Relaxed structures: ZnS0.0625Se0.9375/Ge on Ge(110)

Each layer is strained to the substrate's lattice, and an alloy is one quasirandom cell.

A superlattice of the two layers (Ge64S2Se30Zn32), relaxed in r2SCAN:
128
Lattice="7.9903 0 0 0 11.3 0 0 0 31.865" pbc="T T T"
Zn 3.994 5.597 0.94
Zn 7.989 5.612 0.928
Zn 3.994 11.274 0.933
Zn 7.989 0.034 1.003
Se 1.986 4.119 1.031
Se 6.001 4.119 1.031
Se 1.986 9.811 1.029
Se 6.002 9.811 1.029
Se 3.994 1.269 3.015
S 7.989 1.259 3.028
Zn 1.928 2.596 2.988
Zn 6.06 2.596 2.988
Se 3.993 6.907 3.018
Se 7.988 6.909 3.014
Zn 1.997 8.305 2.985
Zn 5.989 8.305 2.985
Se 1.987 4.075 4.942
Se 6.001 4.075 4.942
Se 1.986 9.759 4.947
Se 6.002 9.759 4.947
Zn 7.989 11.194 4.93
Zn 3.994 5.478 4.985
Zn 7.989 5.493 4.99
Zn 3.994 11.148 4.985
Zn 1.992 2.673 6.937
Zn 5.998 2.673 6.937
Zn 1.99 8.337 6.937
Zn 6 8.337 6.937
Se 0 1.263 6.96
Se 3.995 1.271 6.964
Se 0 6.919 6.964
Se 3.995 6.918 6.964
Se 1.989 4.077 8.929
Se 6.002 4.077 8.929
Zn 0 5.496 8.945
Zn 3.996 5.483 8.95
Se 1.987 9.762 8.923
Se 6.004 9.762 8.923
Zn 3.996 11.151 8.948
Zn 0 11.198 8.996
S 0.001 1.266 10.909
Se 3.996 1.278 10.925
Zn 1.931 2.616 10.889
Zn 6.062 2.616 10.889
Se 0.001 6.922 10.926
Se 3.996 6.919 10.924
Zn 2 8.328 10.891
Zn 5.993 8.328 10.891
Zn 0.002 11.191 12.818
Se 1.989 4.064 12.85
Se 6.005 4.065 12.85
Zn 0.002 5.476 12.896
Zn 3.997 5.456 12.882
Se 1.985 9.761 12.854
Se 6.008 9.761 12.854
Zn 3.997 11.134 12.893
Se 0.001 1.323 14.847
Se 3.996 6.969 14.846
Se 3.996 1.324 14.868
Se 0.001 6.971 14.862
Zn 1.995 8.46 14.942
Zn 5.998 8.459 14.942
Zn 1.995 2.804 14.955
Zn 5.998 2.804 14.955
Ge 2 4.29 16.826
Ge 5.993 4.29 16.825
Ge 2.001 9.934 16.824
Ge 5.991 9.934 16.824
Ge 0.001 0.027 16.977
Ge 3.996 0.031 16.988
Ge 0.001 5.682 16.989
Ge 3.996 5.687 16.981
Ge 0.001 1.588 18.871
Ge 3.996 1.589 18.879
Ge 1.999 3 18.895
Ge 5.993 3 18.895
Ge 0.001 7.239 18.88
Ge 3.996 7.241 18.877
Ge 1.998 8.65 18.897
Ge 5.994 8.65 18.897
Ge 0 0.154 20.866
Ge 3.996 0.153 20.868
Ge 1.998 4.39 20.899
Ge 5.993 4.39 20.899
Ge 0 5.802 20.868
Ge 3.996 5.803 20.867
Ge 1.998 10.041 20.899
Ge 5.993 10.041 20.899
Ge 0 1.567 22.868
Ge 3.995 1.567 22.866
Ge 1.998 2.979 22.893
Ge 5.993 2.979 22.893
Ge 0 7.217 22.866
Ge 3.995 7.217 22.866
Ge 1.997 8.629 22.893
Ge 5.993 8.63 22.893
Ge 0 0.156 24.868
Ge 3.995 0.154 24.861
Ge 1.997 4.39 24.889
Ge 5.993 4.39 24.889
Ge 0 5.803 24.86
Ge 3.995 5.802 24.863
Ge 1.997 10.043 24.889
Ge 5.993 10.043 24.889
Ge 0 1.562 26.87
Ge 3.995 1.564 26.855
Ge 1.997 2.976 26.888
Ge 5.992 2.976 26.888
Ge 0 7.214 26.853
Ge 3.995 7.215 26.856
Ge 1.997 8.625 26.884
Ge 5.993 8.625 26.884
Ge -0.001 0.163 28.874
Ge 3.994 0.169 28.856
Ge 1.998 4.416 28.875
Ge 5.991 4.415 28.875
Ge -0.001 5.824 28.856
Ge 3.995 5.829 28.863
Ge 1.999 10.056 28.877
Ge 5.99 10.056 28.877
Ge 1.996 2.851 30.76
Ge 5.992 2.851 30.76
Ge 1.995 8.505 30.774
Ge 5.993 8.505 30.774
Ge 3.994 1.457 30.923
Ge 7.989 1.46 30.942
Ge 3.994 7.106 30.943
Ge 7.989 7.107 30.929
